Computed properties of ScCu3AlO6 (R3m)

This crystal was derived from ScZn3AlO6 (R3m; itself a constructed crystal) by replacing Zn by Cu.

PBEsol: plane-wave DFT (Quantum ESPRESSO), gave the structure
MACE-MPA-0: machine-learned potential, relaxed for itself
r2SCAN: meta-GGA DFT (VASP), at the PBEsol geometry

Computing times, on virtual CPUs of a shared AMD EPYC server
Method | k-points | One run
PBEsol (Quantum ESPRESSO) | 11×11×11 | 8.2 min on 16 CPUs
r2SCAN (VASP) | 11×11×11 | not given
MACE-MPA-0 | n/a | under 1 s on 1 CPU
One run is the wall time to compute the 11-atom cell from scratch, at fixed geometry with those k-points, plus any analysis of its bands, orbitals and charges, which differs between methods.

PBEsol often misses the gap of magnetic compounds like this one. The density of states is a broadened average over interpolated bands, and can be 20% or more from the value at the Fermi level itself. The spins were started parallel, and another order may lie lower.

The crystal is trigonal (R3m). Its primitive cell in POSCAR format:
ScCu3AlO6
1.0
0.37 -2.7353 -1.5936
-0.37 2.7353 -1.5936
13.3655 2.7364 1.5936
O Al Sc Cu
6 1 1 3
Direct
0.8713 0.9357 0.807
0.6571 0.8285 0.4856
0.2989 0.6495 0.9484
0.1135 0.5568 0.6703
0.8644 0.4322 0.2967
0.0968 0.0484 0.1453
0.2072 0.6036 0.8109
0.4802 0.7401 0.2202
0.0014 0.0007 0.0021
0.751 0.8755 0.6266
0.959 0.4795 0.4385

Property | PBEsol | MACE-MPA-0 | r2SCAN
Formation energy (eV/atom) | −1.714 | −1.806 | n/a
Spin moment per atom (μB) | 0.23 | n/a | 0.27
Volume per atom (Å³) | 10.89 | 11.28 | n/a
Bulk modulus (GPa) | n/a | 158 | n/a
Density of states within 0.4 eV of E_F (states/eV per atom) | 0.63 | n/a | 0.42

It has no band gap in PBEsol, and the states at the Fermi level are mainly Cu d and O p.

At 0 K, MACE-MPA-0 finds no imaginary vibration in a supercell of 44 atoms.